Relaxed structures from a DFT study of N on Si's site at the triple Shockley stacking fault (5,3) on (0001) in SiC (P63mc); 4H polytype

They can include metastable forms, forms that only their symmetry keeps from distorting, and reference structures, such as a clean host or a free molecule. Many lattices were held, and may come from another functional. Learned potentials proposed many of the starting structures, and made any amorphous part.

A periodic cell with the fault and a point defect at one site (144 C, 1 N and 143 Si atoms, charge +1), relaxed in r2SCAN:
288
Lattice="9.2277 -5.3276 0 0 10.6552 0 -1.538 -0.8879 30.1988" pbc="T T T"
Si 4.614 -2.664 0.008
Si 7.69 -2.664 0.008
Si 0.001 0 0.008
Si 3.077 0 0.008
Si 6.152 0 0.008
Si 1.539 2.664 0.008
Si 4.614 2.664 0.008
Si 7.69 2.664 0.008
Si 0.001 5.328 0.008
Si 3.077 5.327 0.008
Si 6.152 5.328 0.008
Si 1.539 7.991 0.008
C 4.615 -2.663 1.903
C 7.691 -2.663 1.903
C 0.002 0.001 1.903
C 3.077 0 1.903
C 6.153 0.001 1.903
C 1.539 2.664 1.903
C 4.615 2.664 1.903
C 7.691 2.664 1.903
C 0.001 5.328 1.902
C 3.077 5.328 1.903
C 6.153 5.328 1.903
C 1.539 7.992 1.903
Si 6.153 -3.551 2.526
Si 1.54 -0.888 2.526
Si 4.615 -0.888 2.526
Si 7.691 -0.887 2.526
Si 0.001 1.777 2.526
Si 3.077 1.776 2.526
Si 6.153 1.777 2.526
Si 1.539 4.44 2.526
Si 4.615 4.44 2.526
Si 7.691 4.44 2.526
Si 0.001 7.104 2.526
Si 3.077 7.104 2.526
C 6.153 -3.551 4.417
C 1.54 -0.888 4.417
C 4.615 -0.888 4.417
C 7.691 -0.887 4.417
C 0.002 1.777 4.417
C 3.078 1.776 4.417
C 6.154 1.777 4.417
C 1.539 4.44 4.417
C 4.616 4.44 4.417
C 7.692 4.441 4.417
C 0.002 7.104 4.417
C 3.077 7.104 4.417
Si 7.691 -4.439 5.045
Si 3.077 -1.777 5.046
Si 6.153 -1.775 5.045
Si 1.539 0.888 5.045
Si 4.616 0.888 5.045
Si 7.691 0.888 5.045
Si 0 3.553 5.046
Si 3.077 3.552 5.045
Si 6.154 3.553 5.046
Si 1.54 6.216 5.045
Si 4.615 6.216 5.045
Si 0.001 8.88 5.045
C 7.69 -4.439 6.943
C 3.077 -1.778 6.947
C 6.152 -1.776 6.943
C 1.538 0.888 6.944
C 4.615 0.888 6.944
C 7.69 0.888 6.944
C -0.002 3.553 6.947
C 3.077 3.552 6.944
C 6.155 3.553 6.947
C 1.538 6.215 6.943
C 4.614 6.215 6.943
C 0.001 8.88 6.943
Si 6.152 -3.552 7.562
Si 1.538 -0.889 7.563
Si 4.615 -0.889 7.563
Si 7.687 -0.886 7.566
Si 0 1.776 7.563
Si 3.077 1.776 7.56
Si 6.153 1.776 7.563
Si 1.538 4.441 7.563
Si 4.615 4.441 7.563
Si 7.694 4.442 7.566
Si 0.001 7.104 7.562
Si 3.076 7.099 7.566
C 6.152 -3.552 9.455
C 1.539 -0.89 9.458
C 4.613 -0.89 9.458
C 7.682 -0.884 9.466
C -0.001 1.777 9.458
C 3.076 1.776 9.455
C 6.154 1.778 9.459
C 1.536 4.439 9.458
C 4.616 4.439 9.459
C 7.698 4.444 9.466
C 0 7.103 9.455
C 3.076 7.094 9.466
Si 4.614 -2.668 10.078
Si 7.686 -2.662 10.078
Si 0.012 0.006 10.088
Si 3.076 -0.002 10.07
Si 6.141 0.006 10.088
Si 1.537 2.664 10.07
Si 4.616 2.664 10.07
Si 7.694 2.666 10.078
Si -0.004 5.329 10.078
Si 3.076 5.314 10.088
Si 6.156 5.33 10.078
Si 1.539 7.987 10.078
C 4.612 -2.672 11.972
C 7.684 -2.658 11.973
C 0.024 0.014 12.003
C 3.076 -0.004 11.965
C 6.128 0.013 12.002
C 1.534 2.666 11.965
C 4.618 2.666 11.965
C 7.696 2.669 11.972
C -0.008 5.33 11.972
C 3.076 5.3 12.002
C 6.16 5.33 11.973
C 1.541 7.983 11.972
Si 7.699 -4.432 12.595
Si 3.076 -1.784 12.589
Si 6.141 -1.773 12.595
Si 1.579 0.911 12.601
Si 4.573 0.911 12.601
Si 7.681 0.895 12.595
Si 3.076 3.504 12.601
Si -0.007 3.556 12.589
Si 6.159 3.556 12.588
Si 1.536 6.204 12.595
Si 4.617 6.204 12.595
Si 0.011 8.883 12.595
C 7.725 -4.429 14.482
C 3.077 -1.791 14.479
C 6.126 -1.751 14.482
C 7.656 0.898 14.482
C 1.7 0.981 14.545
C 4.454 0.98 14.545
C 3.077 3.368 14.545
C -0.012 3.559 14.48
C 6.165 3.559 14.479
C 1.547 6.18 14.482
C 4.606 6.18 14.482
C 0.027 8.904 14.482
Si 6.152 -3.552 15.113
Si 1.581 -0.875 15.124
Si 4.572 -0.875 15.125
Si 7.675 -0.879 15.11
Si 0.033 1.806 15.125
N 3.076 1.775 15.109
Si 6.12 1.807 15.125
Si 1.529 4.396 15.125
Si 4.625 4.396 15.124
Si 7.706 4.448 15.11
Si 0.001 7.104 15.113
Si 3.077 7.086 15.11
C 3.076 1.775 16.791
C 6.152 -3.552 16.991
C 1.538 -0.893 16.991
C 4.615 -0.893 16.991
C 7.687 -0.886 16.989
C -0.004 1.778 16.991
C 6.157 1.778 16.991
C 1.534 4.442 16.991
C 4.618 4.443 16.991
C 7.693 4.441 16.989
C 0 7.103 16.991
C 3.077 7.1 16.989
Si 4.613 -2.67 17.627
Si 7.685 -2.66 17.627
Si 0 -0.001 17.624
Si 3.076 -0.005 17.576
Si 6.153 0 17.625
Si 1.534 2.666 17.576
Si 4.618 2.666 17.576
Si 7.695 2.668 17.627
Si -0.006 5.329 17.627
Si 3.076 5.328 17.624
Si 6.158 5.329 17.627
Si 1.54 7.985 17.627
C 4.613 -2.663 19.509
C 7.691 -2.664 19.509
C -0.002 -0.002 19.506
C 3.076 0.018 19.473
C 6.153 -0.001 19.506
C 1.553 2.654 19.473
C 4.597 2.654 19.473
C 7.688 2.663 19.509
C 0 5.326 19.51
C 3.076 5.329 19.505
C 6.151 5.326 19.509
C 1.538 7.992 19.509
Si 6.151 -3.553 20.142
Si 1.538 -0.884 20.128
Si 4.613 -0.884 20.128
Si 7.69 -0.889 20.141
Si 0.004 1.773 20.128
Si 3.075 1.775 20.131
Si 6.147 1.774 20.128
Si 1.541 4.436 20.128
Si 4.61 4.436 20.128
Si 7.689 4.438 20.141
Si 0 7.103 20.141
Si 3.076 7.104 20.141
C 6.151 -3.553 22.02
C 1.541 -0.886 22.011
C 4.609 -0.887 22.011
C 7.687 -0.888 22.02
C 0.003 1.777 22.011
C 3.075 1.775 22.011
C 6.146 1.777 22.011
C 1.537 4.434 22.011
C 4.612 4.434 22.011
C 7.69 4.439 22.02
C -0.001 7.103 22.02
C 3.075 7.101 22.019
Si 7.691 -4.439 22.649
Si 3.075 -1.777 22.649
Si 6.149 -1.776 22.649
Si 1.538 0.888 22.648
Si 4.611 0.888 22.648
Si 7.687 0.889 22.649
Si 3.075 3.549 22.648
Si -0.001 3.551 22.649
Si 6.151 3.551 22.649
Si 1.537 6.212 22.649
Si 4.613 6.212 22.649
Si 0.001 8.879 22.649
C 7.69 -4.439 24.531
C 3.075 -1.777 24.532
C 6.15 -1.776 24.532
C 1.538 0.887 24.531
C 4.612 0.888 24.531
C 7.688 0.888 24.532
C -0.001 3.551 24.532
C 3.075 3.55 24.531
C 6.151 3.551 24.531
C 1.537 6.213 24.531
C 4.613 6.213 24.532
C 0.001 8.879 24.531
Si 4.613 -2.665 25.168
Si 7.689 -2.664 25.168
Si 0 0 25.168
Si 3.075 -0.001 25.168
Si 6.15 0 25.168
Si 1.537 2.663 25.168
Si 4.613 2.663 25.168
Si 7.689 2.664 25.168
Si -0.001 5.327 25.168
Si 3.075 5.326 25.168
Si 6.152 5.327 25.168
Si 1.538 7.99 25.168
C 4.613 -2.665 27.059
C 7.689 -2.664 27.059
C 0 0 27.059
C 3.076 0 27.059
C 6.151 0 27.059
C 1.538 2.663 27.059
C 4.614 2.663 27.059
C 7.69 2.664 27.059
C -0.001 5.327 27.059
C 3.076 5.327 27.059
C 6.152 5.327 27.059
C 1.538 7.991 27.059
Si 7.69 -4.44 27.687
Si 3.076 -1.776 27.687
Si 6.151 -1.776 27.687
Si 1.538 0.888 27.687
Si 4.613 0.888 27.687
Si 7.689 0.888 27.687
Si 0 3.551 27.687
Si 3.076 3.551 27.687
Si 6.152 3.551 27.687
Si 1.538 6.215 27.687
Si 4.614 6.215 27.687
Si 0 8.879 27.687
C 7.69 -4.44 29.574
C 3.076 -1.776 29.574
C 6.152 -1.776 29.574
C 1.539 0.888 29.574
C 4.614 0.888 29.574
C 7.69 0.888 29.574
C 0.001 3.552 29.574
C 3.077 3.551 29.574
C 6.152 3.552 29.574
C 1.538 6.215 29.574
C 4.614 6.215 29.574
C 0.001 8.879 29.574

A periodic cell with the fault and a point defect at one site (144 C, 1 N and 143 Si atoms, charge +1), relaxed in r2SCAN:
288
Lattice="9.2277 -5.3276 0 0 10.6552 0 -1.538 -0.8879 30.1988" pbc="T T T"
Si 4.615 -2.665 0.006
Si 7.691 -2.665 0.007
Si 0.001 -0.001 0.007
Si 3.077 -0.001 0.007
Si 6.152 -0.001 0.006
Si 1.539 2.663 0.007
Si 4.615 2.663 0.007
Si 7.691 2.663 0.006
Si 0.001 5.327 0.006
Si 3.077 5.327 0.006
Si 6.153 5.327 0.006
Si 1.539 7.991 0.007
C 4.615 -2.665 1.899
C 7.691 -2.665 1.9
C 0.001 -0.001 1.9
C 3.077 -0.001 1.9
C 6.153 -0.001 1.899
C 1.539 2.663 1.9
C 4.615 2.663 1.9
C 7.691 2.663 1.899
C 0.001 5.327 1.899
C 3.077 5.327 1.899
C 6.153 5.327 1.899
C 1.539 7.991 1.9
Si 6.153 -3.552 2.525
Si 1.539 -0.889 2.525
Si 4.615 -0.889 2.525
Si 7.691 -0.889 2.525
Si 0.001 1.775 2.525
Si 3.077 1.775 2.525
Si 6.153 1.775 2.525
Si 1.539 4.439 2.525
Si 4.615 4.439 2.525
Si 7.691 4.439 2.525
Si 0.001 7.103 2.525
Si 3.077 7.103 2.525
C 6.153 -3.552 4.414
C 1.539 -0.889 4.414
C 4.615 -0.889 4.413
C 7.691 -0.889 4.414
C 0.001 1.775 4.414
C 3.077 1.775 4.414
C 6.153 1.775 4.414
C 1.539 4.439 4.413
C 4.615 4.439 4.413
C 7.691 4.439 4.414
C 0.001 7.103 4.414
C 3.077 7.103 4.414
Si 7.69 -4.44 5.044
Si 3.077 -1.777 5.044
Si 6.153 -1.777 5.044
Si 1.539 0.887 5.044
Si 4.615 0.887 5.044
Si 7.691 0.887 5.044
Si 0.001 3.551 5.044
Si 3.077 3.551 5.044
Si 6.153 3.551 5.043
Si 1.539 6.215 5.044
Si 4.615 6.215 5.044
Si 0.001 8.878 5.044
C 7.69 -4.44 6.941
C 3.076 -1.777 6.94
C 6.152 -1.777 6.94
C 1.539 0.887 6.941
C 4.614 0.887 6.94
C 7.69 0.887 6.941
C 0 3.551 6.94
C 3.076 3.551 6.94
C 6.152 3.551 6.94
C 1.538 6.215 6.94
C 4.614 6.215 6.941
C 0 8.878 6.941
Si 6.151 -3.552 7.563
Si 1.539 -0.889 7.561
Si 4.614 -0.889 7.561
Si 7.69 -0.889 7.561
Si 0 1.776 7.562
Si 3.077 1.776 7.563
Si 6.152 1.775 7.561
Si 1.538 4.439 7.561
Si 4.614 4.439 7.561
Si 7.69 4.439 7.561
Si 0 7.102 7.563
Si 3.076 7.103 7.561
C 6.15 -3.551 9.458
C 1.539 -0.889 9.455
C 4.614 -0.888 9.454
C 7.69 -0.889 9.454
C 0 1.776 9.455
C 3.078 1.777 9.458
C 6.152 1.776 9.454
C 1.538 4.439 9.454
C 4.614 4.439 9.454
C 7.689 4.439 9.455
C 0 7.101 9.458
C 3.076 7.103 9.454
Si 4.61 -2.662 10.079
Si 7.689 -2.663 10.076
Si 0 0 10.073
Si 3.077 0 10.076
Si 6.152 0 10.075
Si 1.539 2.664 10.076
Si 4.618 2.666 10.079
Si 7.689 2.663 10.076
Si 0 5.323 10.079
Si 3.076 5.327 10.075
Si 6.151 5.327 10.076
Si 1.539 7.99 10.076
C 4.607 -2.66 11.979
C 7.688 -2.664 11.972
C 0 0 11.968
C 3.078 0.002 11.972
C 6.152 0 11.969
C 1.541 2.664 11.972
C 4.622 2.668 11.979
C 7.691 2.661 11.972
C 0 5.318 11.979
C 3.076 5.327 11.969
C 6.151 5.329 11.972
C 1.538 7.989 11.972
Si 7.689 -4.439 12.583
Si 3.066 -1.77 12.601
Si 6.148 -1.774 12.592
Si 1.54 0.889 12.583
Si 4.618 0.89 12.592
Si 7.69 0.883 12.592
Si 0 3.539 12.601
Si 3.08 3.554 12.592
Si 6.163 3.558 12.601
Si 1.538 6.211 12.592
Si 4.61 6.218 12.592
Si 0 8.877 12.583
C 7.687 -4.437 14.478
C 3.054 -1.763 14.515
C 6.144 -1.773 14.486
C 1.543 0.89 14.478
C 4.621 0.894 14.486
C 7.693 0.879 14.486
C 0.001 3.525 14.515
C 3.085 3.554 14.486
C 6.176 3.565 14.515
C 1.537 6.207 14.486
C 4.608 6.221 14.486
C 0.001 8.875 14.478
Si 6.145 -3.547 15.101
Si 1.499 -0.865 15.112
Si 4.606 -0.88 15.109
Si 7.688 -0.9 15.109
Si 0.001 1.73 15.112
Si 3.084 1.78 15.101
Si 6.164 1.779 15.109
Si 1.541 4.428 15.109
Si 4.623 4.447 15.109
Si 7.73 4.463 15.112
Si 0.001 7.095 15.101
Si 3.065 7.107 15.109
C 6.137 -3.543 16.99
C 4.578 -0.877 16.996
C 7.699 -0.926 16.996
C 3.092 1.785 16.99
C 6.181 1.802 16.996
C 1.53 4.402 16.996
C 4.651 4.451 16.996
C 0.001 7.085 16.99
C 3.049 7.129 16.996
C 1.376 -0.794 17.053
C 0.001 1.587 17.053
C 7.854 4.534 17.053
Si 4.598 -2.654 17.63
Si 7.676 -2.711 17.642
N 0 -0.001 17.609
Si 3.044 0.035 17.643
Si 6.153 0 17.631
Si 1.553 2.617 17.643
Si 4.632 2.673 17.63
Si 7.738 2.675 17.642
Si 0.001 5.308 17.63
Si 3.076 5.327 17.631
Si 6.186 5.363 17.642
Si 1.491 8.002 17.642
C 0 -0.001 19.323
C 4.611 -2.663 19.515
C 7.681 -2.664 19.515
C 3.081 0.007 19.515
C 6.152 -0.001 19.513
C 1.548 2.663 19.515
C 4.618 2.665 19.515
C 7.695 2.655 19.515
C 0 5.323 19.515
C 3.076 5.327 19.513
C 6.147 5.335 19.515
C 1.534 7.982 19.515
Si 1.545 -0.892 20.088
Si 4.617 -0.888 20.143
Si 7.688 -0.887 20.143
Si 0 1.783 20.088
Si 6.152 1.772 20.143
Si 1.54 4.441 20.143
Si 4.611 4.44 20.143
Si 7.684 4.435 20.088
Si 3.077 7.1 20.143
Si 6.146 -3.549 20.152
Si 3.083 1.779 20.152
Si 0 7.095 20.152
C 6.148 -3.551 22.025
C 1.521 -0.88 21.981
C 4.612 -0.887 22.02
C 7.688 -0.892 22.02
C 0 1.755 21.981
C 3.079 1.776 22.025
C 6.155 1.774 22.02
C 1.539 4.436 22.02
C 4.615 4.441 22.02
C 7.707 4.448 21.981
C 0 7.099 22.025
C 3.072 7.102 22.02
Si 7.69 -4.441 22.639
Si 3.069 -1.774 22.637
Si 1.537 0.886 22.639
Si 0 3.543 22.637
Si 6.158 3.554 22.637
Si 0 8.879 22.639
Si 6.149 -1.776 22.656
Si 4.616 0.888 22.656
Si 7.69 0.884 22.656
Si 3.078 3.552 22.656
Si 1.537 6.212 22.656
Si 4.611 6.216 22.656
C 7.692 -4.442 24.522
C 3.069 -1.773 24.522
C 6.15 -1.777 24.534
C 1.536 0.886 24.522
C 4.615 0.887 24.534
C 7.69 0.885 24.534
C 0 3.542 24.522
C 3.077 3.551 24.534
C 6.159 3.554 24.522
C 1.538 6.212 24.534
C 4.612 6.215 24.534
C 0 8.88 24.522
Si 4.61 -2.663 25.166
Si 7.689 -2.667 25.166
Si 0 -0.001 25.165
Si 3.074 0 25.166
Si 6.152 -0.001 25.172
Si 1.539 2.66 25.166
Si 4.618 2.665 25.166
Si 7.692 2.663 25.166
Si 0 5.322 25.166
Si 3.076 5.326 25.172
Si 6.154 5.328 25.166
Si 1.536 7.991 25.166
C 4.612 -2.664 27.056
C 7.69 -2.666 27.055
C 0 -0.001 27.055
C 3.075 -0.001 27.055
C 6.152 -0.001 27.059
C 1.538 2.661 27.055
C 4.617 2.664 27.055
C 7.691 2.663 27.055
C 0 5.324 27.056
C 3.076 5.326 27.059
C 6.153 5.327 27.055
C 1.537 7.991 27.055
Si 7.69 -4.441 27.686
Si 3.075 -1.776 27.686
Si 6.152 -1.777 27.686
Si 1.538 0.886 27.686
Si 4.614 0.887 27.686
Si 7.691 0.886 27.686
Si 0 3.549 27.686
Si 3.077 3.55 27.686
Si 6.154 3.551 27.686
Si 1.538 6.214 27.686
Si 4.614 6.215 27.686
Si 0 8.879 27.686
C 7.691 -4.441 29.571
C 3.076 -1.776 29.571
C 6.152 -1.777 29.571
C 1.539 0.887 29.571
C 4.614 0.887 29.571
C 7.691 0.887 29.571
C 0.001 3.55 29.571
C 3.077 3.55 29.571
C 6.153 3.551 29.571
C 1.538 6.215 29.571
C 4.615 6.215 29.571
C 0.001 8.879 29.571

A periodic cell with the fault and a point defect at one site (144 C, 1 N and 143 Si atoms, charge +1), relaxed in r2SCAN:
288
Lattice="9.2277 -5.3276 0 0 10.6552 0 -1.538 -0.8879 30.1988" pbc="T T T"
Si 4.614 -2.664 0.009
Si 7.69 -2.664 0.009
Si 0.001 0 0.009
Si 3.076 0 0.009
Si 6.152 0 0.009
Si 1.538 2.664 0.009
Si 4.614 2.664 0.009
Si 7.69 2.663 0.009
Si 0 5.327 0.009
Si 3.077 5.327 0.009
Si 6.152 5.328 0.009
Si 1.538 7.991 0.009
C 4.614 -2.663 1.907
C 7.691 -2.663 1.906
C 0.001 0.001 1.906
C 3.077 0 1.906
C 6.153 0.001 1.907
C 1.539 2.664 1.906
C 4.615 2.665 1.906
C 7.691 2.664 1.907
C 0.001 5.328 1.907
C 3.077 5.328 1.906
C 6.153 5.329 1.907
C 1.539 7.991 1.906
Si 6.153 -3.551 2.528
Si 1.539 -0.888 2.527
Si 4.614 -0.887 2.527
Si 7.69 -0.888 2.528
Si 0.001 1.776 2.527
Si 3.077 1.776 2.527
Si 6.153 1.777 2.528
Si 1.539 4.44 2.527
Si 4.616 4.44 2.528
Si 7.691 4.44 2.527
Si 0.002 7.103 2.528
Si 3.076 7.103 2.528
C 6.152 -3.55 4.422
C 1.539 -0.888 4.42
C 4.614 -0.887 4.42
C 7.689 -0.888 4.422
C 0 1.777 4.42
C 3.077 1.777 4.42
C 6.153 1.778 4.422
C 1.539 4.439 4.42
C 4.616 4.44 4.422
C 7.692 4.441 4.42
C 0.002 7.103 4.422
C 3.076 7.103 4.422
Si 7.69 -4.439 5.046
Si 3.077 -1.776 5.046
Si 6.149 -1.774 5.049
Si 1.539 0.888 5.043
Si 4.615 0.889 5.046
Si 7.69 0.888 5.046
Si 0 3.553 5.046
Si 3.077 3.552 5.046
Si 6.156 3.554 5.05
Si 1.539 6.212 5.049
Si 4.615 6.216 5.046
Si 0.001 8.879 5.046
C 7.689 -4.437 6.946
C 3.075 -1.778 6.947
C 1.538 0.888 6.943
C 4.615 0.89 6.947
C 7.69 0.888 6.945
C -0.002 3.552 6.947
C 3.078 3.552 6.947
C 4.614 6.216 6.945
C 0.001 8.877 6.947
C 6.144 -1.771 6.954
C 6.16 3.556 6.954
C 1.538 6.206 6.954
Si 6.148 -3.549 7.564
Si 1.538 -0.889 7.556
Si 4.603 -0.882 7.574
Si 7.686 -0.886 7.564
Si -0.001 1.777 7.556
Si 3.077 1.777 7.556
Si 6.155 1.778 7.564
Si 1.538 4.427 7.574
Si 4.618 4.442 7.564
Si 7.701 4.446 7.573
Si 0 7.099 7.564
Si 3.076 7.099 7.564
C 1.538 -0.892 9.45
C -0.004 1.778 9.45
C 6.146 -3.546 9.458
C 4.59 -0.874 9.488
C 7.682 -0.886 9.458
C 3.079 1.778 9.45
C 6.157 1.781 9.458
C 1.538 4.412 9.488
C 4.622 4.441 9.458
C 7.713 4.453 9.487
C 0.002 7.095 9.458
C 3.073 7.095 9.458
Si 4.603 -2.66 10.08
Si 7.683 -2.66 10.075
Si 0.04 0.023 10.086
Si 3.035 0.024 10.087
Si 6.143 0.007 10.081
Si 1.538 2.616 10.086
Si 4.621 2.668 10.075
Si 7.701 2.667 10.08
Si -0.002 5.316 10.08
Si 3.078 5.316 10.081
Si 6.16 5.335 10.08
Si 1.538 7.983 10.074
C 7.677 -2.656 11.965
C 4.588 -2.639 11.967
C 6.117 0.01 11.968
C 0.16 0.092 12.03
C 2.916 0.093 12.03
C 1.538 2.479 12.03
C 4.627 2.671 11.965
C 7.716 2.689 11.967
C 0.009 5.293 11.967
C 3.067 5.293 11.968
C 6.187 5.338 11.967
C 1.538 7.976 11.965
Si 7.723 -4.41 12.61
Si 3.033 -1.763 12.61
Si 6.136 -1.767 12.597
N 1.538 0.888 12.594
Si 4.581 0.918 12.611
Si 7.69 0.888 12.598
Si -0.01 3.508 12.61
Si 3.086 3.509 12.611
Si 6.167 3.561 12.596
Si 1.538 6.198 12.596
Si 4.614 6.215 12.598
Si 0.043 8.892 12.61
C 1.539 0.888 14.275
C 7.686 -4.439 14.477
C 3.077 -1.781 14.477
C 6.149 -1.774 14.476
C 4.618 0.889 14.477
C 7.69 0.888 14.476
C -0.003 3.555 14.477
C 3.08 3.555 14.478
C 6.155 3.553 14.476
C 1.538 6.212 14.476
C 4.614 6.215 14.475
C -0.001 8.875 14.477
Si 6.148 -3.549 15.107
Si 1.538 -0.894 15.056
Si 4.615 -0.889 15.108
Si 7.685 -0.886 15.107
Si -0.004 1.779 15.056
Si 3.081 1.779 15.057
Si 6.157 1.779 15.107
Si 1.538 4.44 15.108
Si 4.619 4.442 15.108
Si 7.69 4.439 15.108
Si 0.001 7.098 15.108
Si 3.076 7.098 15.108
C 1.538 -0.868 16.947
C 0.018 1.765 16.947
C 3.058 1.765 16.947
C 6.153 -3.553 16.984
C 4.614 -0.888 16.984
C 7.691 -0.888 16.984
C 6.151 1.774 16.984
C 1.538 4.439 16.984
C 4.613 4.439 16.984
C 7.69 4.439 16.984
C -0.001 7.104 16.984
C 3.077 7.104 16.984
Si 4.615 -2.664 17.622
Si 7.696 -2.668 17.606
Si 0.001 0 17.609
Si 3.075 0 17.609
Si 6.152 -0.002 17.622
Si 1.538 2.662 17.609
Si 4.608 2.66 17.606
Si 7.688 2.664 17.622
Si 0.001 5.328 17.622
Si 3.075 5.328 17.622
Si 6.152 5.326 17.622
Si 1.538 7.998 17.606
C 4.615 -2.664 19.507
C 7.695 -2.668 19.496
C 0.001 0 19.498
C 3.074 0 19.498
C 6.152 -0.002 19.507
C 1.537 2.662 19.498
C 4.607 2.66 19.496
C 7.688 2.663 19.507
C 0 5.328 19.507
C 3.074 5.328 19.507
C 6.151 5.325 19.507
C 1.537 7.998 19.496
Si 6.153 -3.553 20.134
Si 1.537 -0.886 20.134
Si 4.613 -0.889 20.136
Si 7.691 -0.89 20.134
Si 0.002 1.774 20.134
Si 3.073 1.774 20.133
Si 6.149 1.774 20.134
Si 1.537 4.438 20.136
Si 4.611 4.437 20.134
Si 7.69 4.439 20.136
Si 0 7.105 20.134
Si 3.075 7.105 20.134
C 6.152 -3.552 22.017
C 1.537 -0.888 22.017
C 4.612 -0.889 22.018
C 7.689 -0.89 22.017
C -0.001 1.774 22.017
C 3.074 1.774 22.017
C 6.149 1.775 22.017
C 1.537 4.438 22.018
C 4.612 4.437 22.017
C 7.689 4.439 22.018
C 0 7.103 22.017
C 3.073 7.103 22.017
Si 7.689 -4.441 22.65
Si 3.074 -1.777 22.65
Si 6.15 -1.777 22.649
Si 1.537 0.887 22.65
Si 4.612 0.887 22.65
Si 7.688 0.887 22.648
Si -0.001 3.55 22.65
Si 3.074 3.55 22.65
Si 6.151 3.551 22.649
Si 1.537 6.214 22.65
Si 4.613 6.214 22.648
Si -0.001 8.879 22.65
C 7.689 -4.44 24.535
C 3.075 -1.777 24.535
C 6.151 -1.777 24.535
C 1.537 0.887 24.535
C 4.613 0.887 24.535
C 7.689 0.887 24.534
C -0.001 3.551 24.535
C 3.075 3.551 24.535
C 6.151 3.551 24.534
C 1.537 6.215 24.535
C 4.613 6.215 24.533
C -0.001 8.879 24.535
Si 4.613 -2.665 25.169
Si 7.689 -2.665 25.169
Si -0.001 -0.001 25.169
Si 3.075 -0.001 25.169
Si 6.151 -0.001 25.169
Si 1.537 2.663 25.169
Si 4.613 2.663 25.169
Si 7.689 2.663 25.169
Si -0.001 5.327 25.169
Si 3.075 5.327 25.169
Si 6.151 5.327 25.169
Si 1.537 7.991 25.169
C 4.613 -2.664 27.062
C 7.689 -2.664 27.063
C 0 -0.001 27.063
C 3.075 -0.001 27.063
C 6.151 -0.001 27.062
C 1.537 2.663 27.063
C 4.613 2.663 27.062
C 7.689 2.663 27.062
C -0.001 5.327 27.062
C 3.076 5.327 27.062
C 6.151 5.327 27.062
C 1.538 7.991 27.063
Si 7.689 -4.44 27.688
Si 3.076 -1.777 27.688
Si 6.151 -1.776 27.688
Si 1.538 0.887 27.688
Si 4.614 0.887 27.688
Si 7.689 0.887 27.688
Si 0 3.551 27.688
Si 3.076 3.551 27.688
Si 6.151 3.551 27.688
Si 1.538 6.215 27.688
Si 4.613 6.215 27.688
Si -0.001 8.879 27.688
C 7.69 -4.44 29.577
C 3.076 -1.776 29.578
C 6.152 -1.776 29.577
C 1.538 0.888 29.577
C 4.614 0.888 29.577
C 7.69 0.888 29.577
C 0 3.552 29.578
C 3.076 3.552 29.577
C 6.152 3.552 29.577
C 1.538 6.215 29.577
C 4.614 6.216 29.577
C 0 8.879 29.577
